Relaxed structures: F-43m Li2AgSb(110) on Pnma LaGaO3(100)

3 cells of Li2AgSb(110) on 2 of LaGaO3(100), with [1-1-2] along [010]; the film is strained by −3.4% and −3.6% in the plane and +2.0% along its normal. The learned potential PET-MAD placed the film on the substrate, for up to three pairs of terminations. DFT then relaxed up to 6 Å on each side of the interface, with the rest of the substrate held and the rest of the film rigid, and the same atoms of each slab alone.

The interface (30 Ag, 28 Ga, 28 La, 60 Li, 84 O and 30 Sb atoms), relaxed in r2SCAN+rVV10:
260
Lattice="0 7.7711 0 -11.0206 0 0 0 0 56" pbc="T T F"
O -9.989 3.967 6.982
O -4.479 3.967 6.982
O -9.992 7.688 6.982
O -4.482 7.688 6.982
La -10.861 1.944 7.829
La -5.35 1.944 7.829
O -7.857 5.83 7.834
O -2.346 5.83 7.834
O -8.425 1.939 8.01
O -2.915 1.939 8.01
Ga -8.406 3.963 8.023
Ga -2.895 3.963 8.023
La -10.96 5.83 8.045
La -5.449 5.83 8.045
Ga -8.407 7.696 8.022
Ga -2.897 7.696 8.022
O -6.728 0.219 9.083
O -1.217 0.219 9.083
O -6.729 3.667 9.079
O -1.219 3.667 9.079
O -9.432 4.148 9.616
O -3.922 4.148 9.616
O -9.433 7.505 9.615
O -3.923 7.505 9.615
La -8.18 1.942 10.538
La -2.67 1.942 10.538
O -10.674 1.943 10.679
O -5.163 1.943 10.679
Ga -5.513 3.898 10.697
Ga -0.003 3.898 10.697
O -5.868 5.828 10.688
O -0.358 5.828 10.688
Ga -5.513 7.759 10.698
Ga -0.003 7.759 10.698
La -8.272 5.828 10.891
La -2.761 5.828 10.891
O -7.015 0.286 11.942
O -1.505 0.286 11.942
O -7.015 3.598 11.942
O -1.505 3.598 11.942
O -9.787 4.173 12.243
O -4.277 4.173 12.243
O -9.787 7.484 12.243
O -4.277 7.484 12.243
La -5.539 1.943 13.348
La -0.028 1.943 13.348
O -7.884 5.828 13.42
O -2.374 5.828 13.42
Ga -8.265 0 13.469
Ga -2.755 0 13.469
O -8.647 1.943 13.519
O -3.137 1.943 13.519
Ga -8.265 3.886 13.469
Ga -2.755 3.886 13.469
La -10.992 5.828 13.591
La -5.482 5.828 13.591
O -6.744 0.287 14.695
O -1.233 0.287 14.695
O -6.744 3.599 14.695
O -1.233 3.599 14.695
O -9.499 4.173 14.989
O -3.988 4.173 14.989
O -9.499 7.484 14.989
O -3.988 7.484 14.989
La -8.237 1.943 16.093
La -2.727 1.943 16.093
Ga -5.51 0 16.215
Ga 0 0 16.215
Ga -5.51 3.886 16.215
Ga 0 3.886 16.215
O -5.892 5.828 16.165
O -0.382 5.828 16.165
O -10.639 1.943 16.265
O -5.129 1.943 16.265
La -8.294 5.828 16.337
La -2.784 5.828 16.337
O -7.032 0.287 17.441
O -1.522 0.287 17.441
O -7.032 3.599 17.441
O -1.522 3.599 17.441
O -9.787 4.173 17.734
O -4.277 4.173 17.734
O -9.787 7.484 17.734
O -4.277 7.484 17.734
La -5.539 1.943 18.838
La -0.028 1.943 18.838
O -7.884 5.828 18.91
O -2.374 5.828 18.91
Ga -8.265 0 18.96
Ga -2.755 0 18.96
O -8.647 1.943 19.01
O -3.137 1.943 19.01
Ga -8.265 3.886 18.96
Ga -2.755 3.886 18.96
La -10.992 5.828 19.082
La -5.482 5.828 19.082
O -6.714 0.258 20.134
O -1.259 0.248 20.234
O -6.767 3.626 20.187
O -1.302 3.617 20.277
O -9.573 4.182 20.371
O -3.999 4.164 20.456
O -9.506 7.469 20.487
O -3.972 7.505 20.499
La -8.215 1.951 21.621
Ga -11.011 0.009 21.734
Ga -5.502 0.011 21.683
O -10.643 1.913 21.672
O -5.133 1.929 21.725
La -2.739 1.957 21.676
Ga -10.992 3.842 21.669
Ga -5.475 3.849 21.674
La -8.272 5.782 21.733
O -5.809 5.818 21.653
La -2.773 5.848 21.797
O -0.33 5.823 21.756
O -7.058 0.162 22.799
O -6.931 3.659 22.903
O -1.456 0.389 23.047
O -9.653 3.978 23.022
O -1.307 3.555 23.169
O -4.144 4.187 23.173
O -4.245 7.507 23.289
O -9.858 7.605 23.342
O -8.139 5.782 24.142
O -2.314 5.85 24.247
O -8.391 1.871 24.29
La -10.769 1.979 24.331
La -5.707 5.736 24.29
Ga -2.71 0.006 24.421
La -5.724 1.894 24.395
O -3.298 2.02 24.422
Ga -2.719 3.902 24.436
La -10.898 5.657 24.417
Ga -8.246 3.852 24.529
Ga -8.191 7.692 24.489
O -6.486 7.63 25.381
O -6.643 3.911 25.539
O -9.811 3.867 25.602
O -2.233 0.263 26.187
Li -3.187 1.861 26.277
Sb -9.545 7.421 27.01
Sb -1.833 4.002 27.105
Li -6.721 7.322 27.167
Li -7.006 4.084 27.306
Li -1.034 1.19 27.374
Li -10.052 4.238 27.36
Li -3.453 7.335 27.487
Sb -5.389 1.764 27.834
Ag -4.406 4.388 27.794
Ag -0.921 6.412 27.824
Ag -8.154 1.756 27.979
Ag -8.397 5.964 29.233
Li -10.055 0.666 29.698
Li -3.5 2.774 29.697
Li -2.848 5.579 29.824
Sb -5.659 5.722 29.804
Sb -1.756 0.359 29.936
Ag -0.859 3.012 29.906
Sb -9.153 3.338 29.949
Li -6.341 3.117 29.973
Ag -4.484 0.396 30.083
Li -7.129 0.489 30.06
Li -10.963 5.666 30.187
Ag -8.278 1.805 32.275
Sb -5.498 1.769 32.274
Li -2.748 1.777 32.275
Li 0 1.788 32.275
Li -10.095 4.367 32.275
Li -7.347 4.378 32.275
Ag -4.604 4.396 32.275
Sb -1.825 4.359 32.274
Sb -9.172 6.949 32.274
Li -6.422 6.958 32.275
Li -3.673 6.969 32.275
Ag -0.931 6.986 32.275
Ag -4.604 0.51 34.65
Sb -1.825 0.473 34.649
Sb -9.172 3.064 34.649
Ag -0.931 3.1 34.65
Ag -8.278 5.691 34.65
Sb -5.498 5.654 34.649
Li -10.095 0.482 34.65
Li -7.347 0.493 34.65
Li -6.422 3.072 34.65
Li -3.673 3.083 34.65
Li -2.748 5.663 34.65
Li 0 5.673 34.65
Ag -8.278 1.805 37.025
Sb -5.498 1.769 37.024
Li -2.748 1.777 37.025
Li 0 1.788 37.025
Li -10.095 4.367 37.025
Li -7.347 4.378 37.025
Ag -4.604 4.396 37.025
Sb -1.825 4.359 37.024
Sb -9.172 6.949 37.024
Li -6.422 6.958 37.025
Li -3.673 6.969 37.025
Ag -0.931 6.986 37.025
Li -10.095 0.482 39.4
Li -7.347 0.493 39.4
Ag -4.604 0.51 39.4
Sb -1.825 0.473 39.399
Sb -9.172 3.064 39.399
Li -6.422 3.072 39.4
Li -3.673 3.083 39.4
Ag -0.931 3.1 39.4
Ag -8.278 5.691 39.4
Sb -5.498 5.654 39.399
Li -2.748 5.663 39.4
Li 0 5.673 39.4
Ag -8.278 1.805 41.775
Sb -5.498 1.769 41.774
Li -2.748 1.777 41.775
Li 0 1.788 41.775
Li -10.095 4.367 41.775
Li -7.347 4.378 41.775
Ag -4.604 4.396 41.775
Sb -1.825 4.359 41.774
Sb -9.172 6.949 41.774
Li -6.422 6.958 41.775
Li -3.673 6.969 41.775
Ag -0.931 6.986 41.775
Ag -4.604 0.51 44.15
Sb -1.825 0.473 44.149
Sb -9.172 3.064 44.149
Ag -0.931 3.1 44.15
Ag -8.278 5.691 44.15
Sb -5.498 5.654 44.149
Li -10.095 0.482 44.15
Li -7.347 0.493 44.15
Li -6.422 3.072 44.15
Li -3.673 3.083 44.15
Li -2.748 5.663 44.15
Li 0 5.673 44.15
Li -10.967 1.724 46.407
Li -7.294 4.314 46.407
Li -3.62 6.905 46.407
Li -2.677 1.683 46.546
Sb -5.516 1.8 46.526
Li -10.024 4.274 46.546
Sb -1.842 4.391 46.526
Li -6.35 6.864 46.546
Sb -9.189 6.981 46.526
Ag -8.318 1.869 46.558
Ag -4.644 4.459 46.558
Ag -0.971 7.05 46.558
Ag -4.491 0.345 48.614
Ag -0.818 2.936 48.614
Ag -8.165 5.526 48.614
Li -7.279 0.394 48.696
Li -3.606 2.984 48.696
Li -10.953 5.575 48.696
Li -10.183 0.596 48.898
Li -6.509 3.186 48.898
Li -2.836 5.777 48.898
Sb -1.804 0.44 49.046
Sb -9.151 3.03 49.046
Sb -5.478 5.62 49.046

The strained slab of F-43m Li2AgSb(110) alone (30 Ag, 60 Li and 30 Sb atoms), relaxed in r2SCAN+rVV10:
120
Lattice="0 7.7711 0 -11.0206 0 0 0 0 38.4" pbc="T T F"
Li -3.483 2.71 7.596
Sb -9.164 6.868 9.048
Sb -5.473 1.764 9.118
Sb -1.814 4.198 9.072
Li -10.187 4.42 9.346
Li -6.522 7.069 9.283
Li -0.21 1.628 9.406
Li -7.331 4.28 9.503
Ag -4.544 4.377 9.542
Li -3.567 7.152 9.488
Ag -8.191 1.575 9.558
Ag -0.787 6.661 9.611
Li -3.243 2.463 10.675
Li -10.042 0.403 11.57
Sb -9.139 3.084 11.633
Li -2.789 5.374 11.594
Sb -5.569 5.724 11.644
Ag -8.371 5.791 11.598
Sb -1.826 0.392 11.657
Ag -4.648 0.557 11.697
Li -6.153 3.018 11.652
Ag -0.908 3.087 11.687
Li -7.318 0.47 11.829
Li -11.018 5.613 11.894
Ag -8.286 1.794 14.034
Sb -5.506 1.757 14.034
Li -2.756 1.766 14.035
Li -0.007 1.776 14.035
Sb -1.832 4.348 14.034
Li -10.103 4.356 14.035
Li -7.354 4.367 14.035
Ag -4.612 4.384 14.034
Sb -9.18 6.938 14.034
Li -6.429 6.946 14.035
Li -3.681 6.957 14.035
Ag -0.939 6.974 14.034
Li -10.103 0.47 16.41
Li -7.354 0.481 16.41
Ag -4.612 0.498 16.41
Sb -1.832 0.462 16.409
Sb -9.18 3.052 16.409
Li -6.429 3.061 16.41
Li -3.681 3.072 16.41
Ag -0.939 3.089 16.41
Sb -5.506 5.643 16.409
Ag -8.286 5.679 16.41
Li -2.756 5.651 16.41
Li -0.007 5.662 16.41
Ag -8.286 1.794 18.785
Sb -5.506 1.757 18.784
Li -2.756 1.766 18.785
Li -0.007 1.776 18.785
Sb -1.832 4.348 18.784
Li -10.103 4.356 18.785
Li -7.354 4.367 18.785
Ag -4.612 4.384 18.785
Sb -9.18 6.938 18.784
Li -6.429 6.946 18.785
Li -3.681 6.957 18.785
Ag -0.939 6.974 18.785
Li -10.103 0.47 21.16
Li -7.354 0.481 21.16
Ag -4.612 0.498 21.16
Sb -1.832 0.462 21.159
Sb -9.18 3.052 21.159
Li -6.429 3.061 21.16
Li -3.681 3.072 21.16
Ag -0.939 3.089 21.16
Sb -5.506 5.643 21.159
Ag -8.286 5.679 21.16
Li -2.756 5.651 21.16
Li -0.007 5.662 21.16
Ag -8.286 1.794 23.535
Sb -5.506 1.757 23.534
Li -2.756 1.766 23.535
Li -0.007 1.776 23.535
Sb -1.832 4.348 23.534
Li -10.103 4.356 23.535
Li -7.354 4.367 23.535
Ag -4.612 4.384 23.535
Sb -9.18 6.938 23.534
Li -6.429 6.946 23.535
Li -3.681 6.957 23.535
Ag -0.939 6.974 23.535
Li -10.103 0.47 25.91
Li -7.354 0.481 25.91
Ag -4.612 0.498 25.91
Sb -1.832 0.462 25.909
Sb -9.18 3.052 25.909
Li -6.429 3.061 25.91
Li -3.681 3.072 25.91
Ag -0.939 3.089 25.91
Sb -5.506 5.643 25.909
Ag -8.286 5.679 25.91
Li -2.756 5.651 25.91
Li -0.007 5.662 25.91
Li -10.975 1.713 28.167
Li -7.301 4.303 28.167
Li -3.628 6.893 28.167
Li -2.684 1.672 28.306
Sb -5.523 1.789 28.286
Ag -8.325 1.857 28.318
Li -10.032 4.262 28.306
Ag -4.652 4.448 28.318
Sb -1.85 4.379 28.286
Li -6.358 6.853 28.306
Sb -9.197 6.97 28.286
Ag -0.978 7.038 28.318
Ag -4.499 0.334 30.373
Ag -0.825 2.924 30.373
Ag -8.172 5.515 30.373
Li -7.287 0.382 30.456
Li -3.614 2.973 30.456
Li -10.961 5.563 30.456
Li -10.191 0.585 30.657
Li -6.517 3.175 30.657
Li -2.843 5.765 30.657
Sb -1.812 0.428 30.806
Sb -9.159 3.018 30.806
Sb -5.485 5.609 30.806

The interface (30 Ag, 28 Ga, 28 La, 60 Li, 84 O and 30 Sb atoms), relaxed in r2SCAN+rVV10:
260
Lattice="0 7.7711 0 -11.0206 0 0 0 0 56" pbc="T T F"
O -9.995 3.901 7.01
O -4.485 3.901 7.01
O -6.276 7.749 6.964
O -0.766 7.749 6.964
O -8.483 1.768 7.918
O -2.973 1.768 7.918
Ga -7.904 7.728 7.946
Ga -2.393 7.728 7.946
La -10.893 1.846 7.992
La -5.383 1.846 7.992
Ga -8.439 3.889 8.03
Ga -2.929 3.889 8.03
La -10.986 5.755 8.046
O -8.071 5.832 7.956
La -5.476 5.755 8.046
O -2.561 5.832 7.956
O -6.765 3.638 8.975
O -1.255 3.638 8.975
O -9.721 7.517 9.346
O -4.211 7.517 9.346
O -7.003 0.18 9.568
O -1.493 0.18 9.568
O -9.43 4.049 9.658
O -3.92 4.049 9.658
O -10.714 1.94 10.743
La -8.242 1.924 10.652
O -5.204 1.94 10.743
La -2.731 1.924 10.652
O -5.886 5.769 10.69
O -0.376 5.769 10.69
Ga -11.012 3.883 10.772
Ga -5.502 3.883 10.772
La -8.304 5.895 10.805
La -2.794 5.895 10.805
Ga -5.53 7.729 10.761
Ga -0.02 7.729 10.761
O -7.041 3.593 11.944
O -1.53 3.593 11.944
O -6.975 0.281 12.092
O -1.465 0.281 12.092
O -9.787 4.173 12.272
O -4.277 4.173 12.272
O -9.787 7.484 12.272
O -4.277 7.484 12.272
La -5.539 1.943 13.376
La -0.028 1.943 13.376
O -7.884 5.828 13.448
O -2.374 5.828 13.448
Ga -8.265 0 13.498
Ga -2.755 0 13.498
O -8.647 1.943 13.548
O -3.137 1.943 13.548
Ga -8.265 3.886 13.498
Ga -2.755 3.886 13.498
La -10.992 5.828 13.62
La -5.482 5.828 13.62
O -6.744 0.287 14.724
O -1.233 0.287 14.724
O -6.744 3.599 14.724
O -1.233 3.599 14.724
O -9.499 4.173 15.017
O -3.988 4.173 15.017
O -9.499 7.484 15.017
O -3.988 7.484 15.017
La -8.237 1.943 16.122
La -2.727 1.943 16.122
Ga -5.51 0 16.244
Ga 0 0 16.244
Ga -5.51 3.886 16.244
Ga 0 3.886 16.244
O -5.892 5.828 16.194
O -0.382 5.828 16.194
O -10.639 1.943 16.293
O -5.129 1.943 16.293
La -8.294 5.828 16.365
La -2.784 5.828 16.365
O -7.032 0.287 17.47
O -1.522 0.287 17.47
O -7.032 3.599 17.47
O -1.522 3.599 17.47
O -9.787 4.173 17.763
O -4.277 4.173 17.763
O -9.787 7.484 17.763
O -4.277 7.484 17.763
La -5.539 1.943 18.867
La -0.028 1.943 18.867
O -7.884 5.828 18.939
O -2.374 5.828 18.939
Ga -8.265 0 18.989
Ga -2.755 0 18.989
O -8.647 1.943 19.039
O -3.137 1.943 19.039
Ga -8.265 3.886 18.989
Ga -2.755 3.886 18.989
La -10.992 5.828 19.111
La -5.482 5.828 19.111
O -1.197 3.636 20.142
O -6.683 3.629 20.161
O -6.826 0.271 20.334
O -1.311 0.278 20.295
O -9.587 7.485 20.372
O -9.468 4.17 20.521
O -4.035 7.505 20.5
O -3.95 4.152 20.562
La -2.723 1.924 21.634
Ga -10.992 0.018 21.697
La -8.251 1.911 21.67
O -10.69 1.972 21.699
Ga -5.49 3.901 21.715
Ga -0.012 3.905 21.687
O -0.332 5.849 21.697
O -5.841 5.854 21.729
Ga -5.49 0.021 21.791
O -5.142 1.956 21.829
La -8.286 5.886 21.78
La -2.768 5.821 21.898
O -7.038 3.722 22.827
O -1.622 3.675 22.774
O -9.537 7.622 22.949
O -6.834 0.248 23.244
O -1.355 0.203 23.173
O -9.811 4.163 23.271
O -4.225 7.445 23.293
O -4.351 4.179 23.426
O -3.074 1.931 24.291
La -10.996 2.004 24.259
O -8.575 2.076 24.269
La -5.505 2.088 24.398
Ga -8.172 3.915 24.351
O -2.32 5.802 24.384
O -8.136 5.876 24.378
Ga -2.813 0.017 24.492
Ga -2.605 3.82 24.491
La -5.712 5.849 24.505
La -10.918 5.929 24.462
Ga -8.413 0.151 24.588
O -0.912 3.728 25.387
O -10.147 0.187 25.476
O -6.699 3.853 25.519
Li -2.296 5.782 26.303
O -3.192 7.469 26.273
Sb -6.998 0.387 27.025
Li -9.858 0.407 27.266
Li -6.484 3.48 27.319
Sb -3.769 3.785 27.331
Li -4.417 6.531 27.465
Li -1.971 0.331 27.566
Ag -1.066 3.182 27.679
Ag -4.551 1.288 27.843
Sb -10.979 5.808 27.832
Ag -8.23 5.902 27.836
Li -9.369 3.427 27.953
Li -2.077 4.926 29.457
Ag -8.118 1.703 29.678
Li -6.434 7.055 29.698
Sb -10.912 1.918 29.811
Li -2.67 2.2 29.805
Sb -7.406 4.417 29.986
Ag -4.656 4.707 29.957
Li -9.34 7.079 30.023
Sb -3.703 7.36 29.975
Li -10.29 4.551 30.133
Ag -0.964 7.201 30.084
Li -5.478 2.097 30.177
Li -10.093 0.726 32.311
Sb -7.343 0.735 32.309
Ag -4.563 0.698 32.31
Li -1.821 0.715 32.311
Li -9.168 3.306 32.311
Li -6.419 3.317 32.311
Sb -3.669 3.325 32.309
Ag -0.889 3.289 32.31
Sb -11.016 5.915 32.309
Ag -8.236 5.879 32.31
Li -5.494 5.896 32.311
Li -2.746 5.907 32.311
Sb -11.016 2.03 34.684
Ag -8.236 1.993 34.685
Li -5.494 2.011 34.686
Li -2.746 2.022 34.686
Li -10.093 4.612 34.686
Sb -7.343 4.62 34.684
Ag -4.563 4.584 34.685
Li -1.821 4.601 34.686
Li -9.168 7.191 34.686
Li -6.419 7.202 34.686
Sb -3.669 7.211 34.684
Ag -0.889 7.174 34.685
Li -10.093 0.726 37.061
Sb -7.343 0.735 37.059
Ag -4.563 0.698 37.06
Li -1.821 0.715 37.061
Li -9.168 3.306 37.061
Li -6.419 3.317 37.061
Sb -3.669 3.325 37.059
Ag -0.889 3.289 37.06
Sb -11.016 5.915 37.059
Ag -8.236 5.879 37.06
Li -5.494 5.896 37.061
Li -2.746 5.907 37.061
Sb -11.016 2.03 39.434
Ag -8.236 1.993 39.435
Li -5.494 2.011 39.436
Li -2.746 2.022 39.436
Li -10.093 4.612 39.436
Sb -7.343 4.62 39.434
Ag -4.563 4.584 39.435
Li -1.821 4.601 39.436
Li -9.168 7.191 39.436
Li -6.419 7.202 39.436
Sb -3.669 7.211 39.434
Ag -0.889 7.174 39.435
Li -10.093 0.726 41.811
Sb -7.343 0.735 41.809
Ag -4.563 0.698 41.81
Li -1.821 0.715 41.811
Li -9.168 3.306 41.811
Li -6.419 3.317 41.811
Sb -3.669 3.325 41.809
Ag -0.889 3.289 41.81
Sb -11.016 5.915 41.809
Ag -8.236 5.879 41.81
Li -5.494 5.896 41.811
Li -2.746 5.907 41.811
Sb -11.016 2.03 44.184
Ag -8.236 1.993 44.185
Li -5.494 2.011 44.186
Li -2.746 2.022 44.186
Li -10.093 4.612 44.186
Sb -7.343 4.62 44.184
Ag -4.563 4.584 44.185
Li -1.821 4.601 44.186
Li -9.168 7.191 44.186
Li -6.419 7.202 44.186
Sb -3.669 7.211 44.184
Ag -0.889 7.174 44.185
Li -1.874 0.779 46.443
Li -9.221 3.37 46.443
Li -5.547 5.96 46.443
Ag -4.523 0.634 46.593
Sb -7.325 0.703 46.562
Li -10.164 0.82 46.582
Ag -0.849 3.225 46.593
Sb -3.652 3.293 46.562
Li -6.491 3.41 46.582
Ag -8.197 5.815 46.593
Sb -10.999 5.884 46.562
Li -2.817 6.001 46.582
Ag -8.35 2.158 48.649
Ag -4.676 4.748 48.649
Ag -1.002 7.339 48.649
Li -5.561 2.11 48.731
Li -1.888 4.7 48.731
Li -9.235 7.29 48.731
Li -2.658 1.907 48.933
Li -10.005 4.498 48.933
Li -6.332 7.088 48.933
Sb -0.016 2.064 49.082
Sb -7.363 4.654 49.082
Sb -3.69 7.245 49.082
